Relaxed structures: Sc on AlGaSb2(001)

The contact is strained to fit the semiconductor's face, in one or more orientations, and the learned potential PET-MAD chose the terminations. DFT then relaxed each cell, with the semiconductor's middle held.

A periodic cell with two interfaces (Al23Ga25Sb54Sc69), relaxed in r2SCAN:
171
Lattice="4.3582 8.7165 0 -8.7165 8.7165 0 1.8052 -5.8997 39.8023" pbc="T T T"
Sb -2.179 4.358 0
Sb 2.179 4.358 0
Sb -6.537 8.716 0
Sb -2.179 8.716 0
Sb 2.179 8.716 0
Sb -2.179 13.075 0
Al -2.179 2.179 1.544
Al -6.537 6.537 1.544
Al -2.179 6.537 1.544
Al 2.179 6.537 1.544
Al -6.537 10.896 1.544
Al -2.179 10.896 1.544
Sb 0 2.179 3.088
Sb -4.358 6.537 3.088
Sb 0 6.537 3.088
Sb -4.358 10.896 3.088
Sb 0 10.896 3.088
Sb -4.358 15.254 3.088
Ga 0 0 4.62
Ga -4.358 4.358 4.62
Ga 0 4.358 4.62
Ga -4.358 8.716 4.62
Ga 0 8.716 4.62
Ga -4.358 13.075 4.62
Sb -2.179 4.358 6.152
Sb 2.179 4.358 6.152
Sb -6.537 8.717 6.152
Sb -2.179 8.716 6.152
Sb 2.179 8.716 6.152
Sb -2.179 13.075 6.152
Al -2.262 6.465 7.623
Al -2.062 2.166 7.719
Al 2.125 6.544 7.731
Al -2.288 10.968 7.653
Al -6.573 6.559 7.751
Al -6.482 10.884 7.754
Sb 0.06 10.815 9.114
Sc -2.167 8.747 9.259
Sb 0.055 2.264 9.363
Sb 4.285 6.462 9.352
Sb -4.376 6.635 9.368
Sb -4.375 11.128 9.37
Sb -0.079 6.593 9.452
Ga -0.278 0.03 10.903
Ga 0.95 8.837 10.952
Ga -4.881 9.04 11
Ga 0.126 4.317 11.186
Sc -6.591 6.84 11.448
Sc 2.228 6.411 11.508
Sc -2.509 6.146 11.559
Sc -0.242 11.325 11.846
Sb -2.303 9.136 11.99
Sb -2.649 12.858 12.104
Ga -2.051 3.555 12.579
Sc 1.624 1.204 12.77
Sc -1.904 0.826 13.142
Sc -0.469 8.093 13.836
Sc 0.595 4.48 13.919
Sc -4.049 8.086 13.971
Sc -4.986 4.946 14.216
Sb -6.832 7.423 14.315
Sc -2.783 10.984 14.26
Sc -4.294 13.822 14.275
Sb -2.105 5.799 14.489
Sb 2.104 6.977 14.523
Sb 0.156 10.768 14.721
Ga -5.617 11.351 14.678
Ga -0.146 2.022 14.757
Sc -1.985 3.417 16.337
Sc -0.032 -0.254 16.369
Sc -5.513 9.038 16.622
Sc -2.092 8.991 16.73
Sc -0.236 6.112 16.777
Sc 1.259 9.003 16.763
Sc 1.312 3.049 16.855
Sc -6.818 5.963 16.873
Sc -4.024 11.835 16.901
Sc -3.641 6.217 16.967
Sc 2.899 5.746 17.052
Sc -0.826 12.013 17.112
Sc -0.452 1.985 19.154
Sc 1.524 -0.742 19.251
Sc -2.09 4.981 19.339
Sc 2.605 7.77 19.32
Sc -0.678 7.912 19.341
Sc -3.557 2.098 19.421
Sc 2.939 2.137 19.445
Sc 1.108 4.926 19.47
Sc 4.524 4.948 19.499
Sc -3.925 8.011 19.475
Sc -2.458 10.831 19.507
Sc -5.287 5.118 19.608
Sc -0.183 0.157 21.743
Sc 0.946 8.819 21.813
Sc 1.242 3.037 21.896
Sc -1.968 3.1 21.971
Sc -5.212 3.179 21.989
Sc 2.827 5.856 21.969
Sc -6.977 6.021 21.973
Sc -5.575 8.938 21.998
Sc -0.439 5.965 22.066
Sc -4.099 11.803 22.106
Sc -2.265 9.014 22.195
Sc -3.646 6.086 22.278
Sc 1.333 -0.787 24.325
Sc -3.697 1.831 24.303
Sc 2.379 7.847 24.328
Sc -0.497 1.775 24.394
Sc 2.67 2.213 24.525
Sc 4.405 4.849 24.74
Sc -5.494 4.935 24.651
Sc 1.072 5.019 24.687
Sc -0.938 7.648 24.669
Sc -2.481 10.878 24.842
Sc -4.257 8.174 24.934
Sc -2.226 4.499 25.17
Sc -0.418 -1.679 26.823
Sb -6.306 6.797 26.795
Sb -4.542 3.01 26.865
Sb -0.038 3.219 26.864
Sb -2.544 6.933 26.993
Sb 1.116 7.213 26.965
Sb -4.485 10.659 27.028
Sc -2.079 1.198 27.171
Sc 1.549 0.807 27.325
Sc 2.522 4.356 27.527
Sc -2.856 12.903 27.595
Sc -0.84 9.09 28.172
Sc -0.611 5.464 28.494
Sc -4.382 5.436 28.559
Al -4.537 8.398 28.723
Al -0.434 -0.214 29.282
Al 4.044 5.826 29.427
Sb -2.771 0.741 30.326
Sb 1.944 0.759 30.364
Sb -6.681 4.803 30.438
Sb 1.665 4.991 30.453
Al -0.459 7.422 30.495
Sb -2.616 9.342 30.541
Sb -2.514 5.036 30.685
Al -5.168 7.063 30.936
Ga 0.754 -1.499 31.313
Ga -2.554 2.797 32.105
Ga 1.8 2.863 32.106
Ga 1.851 7.203 32.061
Ga -2.553 11.478 32.157
Ga -2.565 7.194 32.259
Sb -0.374 -1.542 33.65
Sb -4.732 2.817 33.65
Sb -0.374 2.817 33.65
Sb 3.984 2.817 33.65
Sb -4.732 7.175 33.65
Sb -0.374 7.175 33.65
Al -0.374 0.638 35.194
Al 3.984 0.638 35.194
Al -4.732 4.996 35.194
Al -0.374 4.996 35.194
Al 3.984 4.996 35.194
Al -0.374 9.354 35.194
Sb 1.805 -3.721 36.739
Sb -2.553 0.638 36.739
Sb 1.805 0.638 36.739
Sb -2.553 4.996 36.739
Sb 1.805 4.996 36.739
Sb -2.553 9.354 36.739
Ga 1.805 -1.542 38.27
Ga -2.553 2.817 38.27
Ga 1.805 2.817 38.27
Ga -2.553 7.175 38.27
Ga 1.805 7.175 38.27
Ga -2.553 11.533 38.27

A periodic cell with two interfaces (Al21Ga20Sb45Sc61), relaxed in r2SCAN:
147
Lattice="4.3582 8.7165 0 -8.7165 4.3582 0 -2.1045 0.6557 40.2542" pbc="T T T"
Sb -6.537 4.358 0
Sb -2.179 4.358 0
Sb 2.179 4.358 0
Sb -2.179 8.716 0
Sb 2.179 8.716 0
Al -2.179 2.179 1.544
Al -6.537 6.537 1.544
Al -2.179 6.537 1.544
Al 2.179 6.537 1.544
Al -2.179 10.896 1.544
Sb -4.358 2.179 3.088
Sb 0 2.179 3.088
Sb -4.358 6.537 3.088
Sb 0 6.537 3.088
Sb -4.358 10.896 3.088
Ga -8.716 4.358 4.62
Ga -4.358 4.358 4.62
Ga 0 4.358 4.62
Ga -4.358 8.716 4.62
Ga 0 8.717 4.62
Sb -6.537 4.358 6.152
Sb -2.179 4.358 6.152
Sb -6.537 8.716 6.152
Sb -2.179 8.716 6.152
Sb 2.179 8.716 6.152
Al -2.229 2.225 7.637
Al 2.137 6.45 7.727
Al -6.54 6.538 7.686
Al -2.138 6.579 7.726
Al -2.252 10.87 7.674
Sb -0.049 10.71 9.126
Sb 0.01 2.128 9.31
Sb -4.386 6.593 9.274
Sb -0.086 6.805 9.485
Sc 2.441 8.53 9.51
Sb -4.269 10.751 9.455
Ga -5.12 4.237 10.396
Sc -0.926 4.415 10.915
Ga -7.875 4.378 10.977
Sc -6.636 7.093 11.445
Sc -2.739 7.539 11.544
Sc 0.219 9.033 11.574
Ga 1.61 5.408 11.908
Sb -3.238 3.257 12.206
Sc -4.701 10.989 12.461
Sc -1.043 1.258 12.832
Ga -0.647 6.309 12.93
Sc -6.068 4.08 13.057
Sb -2.081 9.902 13.084
Ga 0.015 3.826 13.438
Sb -4.61 6.595 13.467
Al 1.548 7.531 13.562
Sc -2.457 4.991 14.553
Sc -3.896 2.085 14.768
Sc -6.755 7.356 15.041
Sc -0.907 8.077 14.991
Sb -8.082 4.694 15.151
Sb -5.389 10.093 15.336
Sc 0.409 5.584 15.759
Sc -2.53 10.776 15.845
Sc -0.963 2.659 16.094
Sc -5.256 4.752 16.126
Sc -3.775 7.703 16.092
Sc 2.176 8.452 16.079
Sc -3.152 3.695 17.835
Sc -1.676 6.466 17.803
Sc -0.293 9.533 17.763
Sc -6.151 8.811 17.91
Sc -7.485 5.813 17.974
Sc -4.539 11.687 17.998
Sc -3.103 9.082 18.94
Sc -0.21 3.986 18.991
Sc -4.619 6.321 19
Sc -1.706 1.177 19.079
Sc 1.158 7.048 19.09
Sc -6.011 3.338 19.164
Sc -2.412 5.095 20.64
Sc -5.276 10.165 20.57
Sc -3.815 2.196 20.803
Sc -6.814 7.276 20.829
Sc -1.1 8.014 20.803
Sc -8.337 4.386 20.945
Sc 0.544 5.562 22.02
Sc 1.777 8.405 22.046
Sc -5.218 4.862 22.051
Sc -2.394 10.565 22.118
Sc -3.917 7.686 22.255
Sc -0.984 2.532 22.355
Sc -5.232 10.54 23.36
Sc -2.142 5.14 23.593
Sc -4.115 2.617 23.83
Sc -6.859 7.612 23.894
Sc -0.942 8.231 23.949
Sc -7.645 4.504 23.953
Sc 2.298 9.473 24.957
Sc 1.143 6.238 25.332
Sc -4.745 5.522 25.531
Sc -3.781 8.833 25.578
Sb -4.823 11.754 26.048
Sc -0.72 3.492 26.09
Sc -1.914 11.383 26.165
Sb -1.97 6.365 26.285
Sb -6.418 8.07 26.73
Sb -3.424 2.675 26.881
Sc -7.637 5.434 26.964
Sc -0.289 8.65 27.032
Al 0.202 5.589 28.018
Al -5.254 4.553 28.302
Sb -2.789 9.596 28.317
Sc -1.694 0.663 28.455
Sc -5.648 10.402 28.477
Sc -4.354 7.232 28.647
Sc -2.397 4.752 28.947
Al -8.597 7.355 29.088
Al -3.316 12.237 29.113
Sc -0.263 10.713 29.517
Al 0.201 7.595 29.698
Sb -6.434 7.287 30.758
Sb -2.066 2.677 30.922
Sb -2.198 7.144 30.909
Sb -6.263 11.555 31.068
Sb -6.407 2.977 31.378
Ga -2.1 5.006 32.524
Ga -6.462 9.288 32.526
Ga -6.467 5.285 32.591
Ga -2.151 9.324 32.581
Ga 2.284 9.325 32.608
Sb -8.642 5.014 34.102
Sb -4.284 5.014 34.102
Sb 0.075 5.014 34.102
Sb -4.284 9.372 34.102
Sb 0.075 9.372 34.102
Al -4.284 2.835 35.646
Al -8.642 7.193 35.646
Al -4.284 7.193 35.646
Al 0.075 7.193 35.646
Al -4.284 11.551 35.646
Sb -2.104 2.835 37.191
Sb -6.463 7.193 37.191
Sb -2.104 7.193 37.191
Sb -6.463 11.551 37.191
Sb -2.104 11.551 37.191
Ga -6.463 5.014 38.722
Ga -2.104 5.014 38.722
Ga -6.463 9.372 38.722
Ga -2.104 9.372 38.722
Ga 2.254 9.372 38.722

A periodic cell with two interfaces (Al20Ga21Sb45Sc64), relaxed in r2SCAN:
150
Lattice="4.3582 4.3582 0 -13.0747 8.7165 0 -2.2169 -0.1784 42.4707" pbc="T T T"
Sb -6.537 4.358 0
Sb -2.179 4.358 0
Sb 2.179 4.358 0
Sb -10.896 8.716 0
Sb -6.537 8.716 0
Al -2.179 2.179 1.544
Al -6.537 6.537 1.544
Al -2.179 6.537 1.544
Al -10.896 10.896 1.544
Al -6.537 10.896 1.544
Sb 0 2.179 3.088
Sb -8.717 6.537 3.088
Sb -4.358 6.537 3.088
Sb 0 6.537 3.088
Sb -8.717 10.896 3.088
Ga -4.358 4.358 4.62
Ga 0 4.358 4.62
Ga -13.075 8.716 4.62
Ga -8.716 8.716 4.62
Ga -4.358 8.716 4.62
Sb -6.537 4.358 6.152
Sb -2.179 4.358 6.152
Sb 2.179 4.358 6.152
Sb -10.896 8.716 6.152
Sb -6.537 8.716 6.152
Al -2.21 2.177 7.637
Al -6.532 6.528 7.682
Al -2.275 6.543 7.658
Al -10.825 10.89 7.724
Al -6.579 10.911 7.721
Sb -0.052 6.518 9.135
Sb -0.044 2.198 9.196
Sb -8.693 6.537 9.229
Sb -4.39 6.574 9.308
Sb -8.706 10.691 9.444
Ga -0.204 4.371 10.932
Ga -4.19 4.385 10.962
Ga -4.957 8.826 10.96
Sc -10.808 7.092 11.085
Ga -13.094 8.872 11.06
Sc -2.364 2.058 11.322
Sc -2.172 6.471 11.318
Sc -11.084 11.248 11.358
Sc -7.787 8.327 11.587
Sb -6.754 5.084 12.288
Sc -5.131 7.244 13.464
Sc -10.232 8.972 13.496
Sc -4.204 4.178 13.625
Sc -0.249 4.406 13.622
Sc -13.683 8.596 13.71
Sb -7.589 10.52 13.724
Sc -9.037 6.202 13.767
Ga 1.597 2.492 14.178
Sb -2.332 2.125 14.307
Sb -2.285 6.406 14.278
Sc -6.684 4.912 15.431
Sc -7.421 8.239 15.769
Sc -10.944 7.702 16.235
Sc -9.53 10.692 16.259
Sc 0.185 1.569 16.364
Sc 1.506 4.469 16.404
Sc -4.25 6.444 16.441
Sc -4.821 2.59 16.485
Sc -1.911 4.084 16.47
Sb -4.92 9.652 16.643
Sc -7.248 10.279 18.747
Sc -5.673 4.683 18.77
Sc -8.156 7.063 18.824
Sc -10.651 9.515 18.912
Sc -9.507 12.798 18.865
Sc -3.092 2.251 19.024
Sc 0.131 3.32 19.012
Sc -2.272 5.732 19.031
Sc -4.801 8.005 19.059
Sc -5.219 2.717 21.442
Sc -7.697 5.086 21.444
Sc -10.166 7.461 21.381
Sc -6.807 8.436 21.423
Sc -9.159 10.865 21.388
Sc -1.833 3.696 21.496
Sc 1.578 4.592 21.491
Sc -4.362 6.039 21.451
Sc -12.575 9.935 21.465
Sc -3.189 2.234 23.936
Sc -5.686 4.675 23.933
Sc -2.365 5.69 23.918
Sc -8.182 7.079 23.923
Sc -4.809 8.047 23.94
Sc -10.579 9.529 23.931
Sc -7.198 10.403 23.908
Sc 0.105 3.281 24.007
Sc -13.874 8.495 24.02
Sc -5.249 2.59 26.349
Sc -7.629 5.068 26.374
Sc -10.25 7.411 26.381
Sc -2.041 3.78 26.526
Sc 1.645 4.567 26.547
Sc -4.385 6.071 26.523
Sc -6.82 8.404 26.543
Sc -12.641 10.17 26.566
Sc -9.122 10.685 26.584
Sb -2.459 6.222 28.794
Sb -6.933 10.346 28.777
Sb -1.963 1.896 28.873
Sb -6.433 6.279 28.902
Sb -11.043 11.041 28.899
Sc -4.327 3.78 29.113
Sc -4.451 8.651 29.116
Sc -12.959 8.462 29.155
Sc -0.232 4.366 29.341
Sc -9.4 8.418 29.399
Al -6.522 4.148 31.063
Sc -4.346 6.326 31.192
Sc 2.253 4.29 31.334
Sc -6.867 8.468 31.264
Al -0.002 2.213 31.396
Ga -11.679 8.594 31.417
Al -8.865 10.646 31.355
Al -8.805 6.13 31.453
Al -4.4 2.121 31.577
Sb -2.167 2.154 33.21
Sb -6.564 6.243 33.161
Sb -10.945 6.378 33.176
Sb -2.221 6.358 33.187
Sb -10.908 10.745 33.242
Ga -6.575 4.096 34.801
Ga -2.21 4.273 34.819
Ga 2.137 4.291 34.764
Ga -10.925 8.54 34.816
Ga -6.59 8.51 34.752
Sb -4.396 4.18 36.319
Sb -0.038 4.18 36.319
Sb -13.112 8.538 36.319
Sb -8.754 8.538 36.319
Sb -4.396 8.538 36.319
Al -4.396 2.001 37.863
Al -0.038 2.001 37.863
Al -8.754 6.359 37.863
Al -4.396 6.359 37.863
Al -8.754 10.717 37.863
Sb -2.217 2.001 39.407
Sb -10.933 6.359 39.407
Sb -6.575 6.359 39.407
Sb -2.217 6.359 39.407
Sb -10.933 10.717 39.407
Ga -6.575 4.18 40.939
Ga -2.217 4.18 40.939
Ga 2.141 4.18 40.939
Ga -10.933 8.538 40.939
Ga -6.575 8.538 40.939

A periodic cell with two interfaces (Al12Ga15Sb27Sc36), relaxed in r2SCAN:
90
Lattice="4.3582 4.3582 0 -8.7165 4.3582 0 -3.602 -0.4598 41.102" pbc="T T T"
Sb -6.537 4.358 0
Sb -2.179 4.358 0
Sb 2.179 4.358 0
Al -2.179 2.179 1.544
Al -6.537 6.537 1.544
Al -2.179 6.537 1.544
Sb -4.358 2.179 3.088
Sb 0 2.179 3.088
Sb -4.358 6.537 3.088
Ga -8.716 4.358 4.62
Ga -4.358 4.358 4.62
Ga 0 4.358 4.62
Sb -6.537 4.358 6.152
Sb -2.179 4.358 6.152
Sb 2.179 4.358 6.152
Al -2.119 2.106 7.663
Al -2.154 6.589 7.671
Al -6.453 6.574 7.772
Sb -4.297 2.005 9.28
Sb 0.05 2.391 9.284
Sc -2.299 4.347 9.488
Sb -4.273 6.644 9.553
Sc -6.037 3.992 10.517
Sc -0.672 0.521 11.328
Ga -6.419 6.736 11.535
Sc 0.23 4.447 11.71
Ga -2.627 2.788 11.841
Sc -3.48 5.669 12.394
Sb -5.122 2.548 13.187
Sc -6.909 4.848 13.449
Ga -5.131 7.618 13.611
Sb -0.516 2.389 13.7
Sc -1.353 4.715 15.273
Sc -3.02 2.045 15.591
Sc 1.576 3.117 15.568
Sc -4.322 6.002 15.656
Sc -8.849 4.786 15.947
Sc -5.928 3.335 16.029
Sc -0.663 2.686 18.024
Sc -3.491 4.133 18.028
Sc -6.489 5.615 18.064
Sc 2.126 4.409 18.346
Sc -0.724 5.8 18.344
Sc -3.727 7.244 18.492
Sc -5.675 3.738 20.519
Sc -2.622 2.33 20.623
Sc -8.634 5.122 20.635
Sc 0.075 3.883 20.858
Sc -2.886 5.373 20.962
Sc -5.878 6.796 21.008
Sc -4.636 1.73 22.756
Sc -8.047 3.158 23.066
Sc -1.943 0.533 23.478
Sc -5.288 4.578 23.619
Sc -7.99 6.44 23.596
Sc -1.993 3.766 23.669
Ga -6.35 2.085 24.774
Ga -3.828 2.608 25.322
Sb -5.743 6.923 25.385
Sc -7.818 4.393 26.211
Sc 0.661 4.338 26.309
Sc -3.714 5.107 26.547
Sc -1.447 2.249 26.603
Ga -5.825 2.622 27.074
Sb -1.474 4.549 28.447
Sb -10.174 4.434 28.613
Al -7.678 6.587 28.556
Sb -5.689 4.61 28.901
Sc -3.721 2.291 28.988
Sc -7.842 2.508 29.209
Al -1.316 2.223 30.664
Al -1.593 4.89 31.14
Sb -7.662 6.098 31.703
Sb -3.671 1.681 31.948
Sb -3.906 6.062 31.914
Ga 0.781 3.775 33.398
Ga -7.946 3.93 33.356
Ga -3.634 3.897 33.446
Sb -10.139 3.898 34.95
Sb -5.781 3.898 34.95
Sb -1.423 3.898 34.95
Al -5.781 1.719 36.494
Al -1.423 1.719 36.494
Al -5.781 6.078 36.494
Sb -3.602 1.719 38.038
Sb -7.96 6.078 38.038
Sb -3.602 6.078 38.038
Ga -7.96 3.898 39.57
Ga -3.602 3.898 39.57
Ga 0.756 3.898 39.57
